Relaxed structures from a DFT study of the gas-phase oxidative addition Rh(acac) + SiH4 → RhH(SiH3)(acac); acac: acetylacetonate

They can include metastable forms and fragments. Learned potentials proposed many of the starting structures.

A free molecule (5 C, 11 H, 2 O, 1 Rh and 1 Si atoms, singlet), relaxed in ωB97X-D3(BJ):
20
pbc="F F F"
Rh 0.859 0.619 1.361
C -0.562 -2.974 -0.523
H -1.16 -3.339 0.326
H -1.093 -3.18 -1.461
H 0.391 -3.525 -0.513
C -0.281 -1.502 -0.329
O 0.328 -1.219 0.751
C -0.689 -0.584 -1.312
H -1.203 -0.979 -2.188
C -0.478 0.803 -1.253
C -0.958 1.679 -2.387
H -1.653 2.433 -1.988
H -0.098 2.218 -2.813
H -1.457 1.104 -3.178
O 0.102 1.433 -0.311
H 1.331 2.215 1.809
Si 1.541 1.424 3.227
H 1.532 -0.143 2.754
H 0.63 1.792 4.339
H 2.918 1.726 3.687
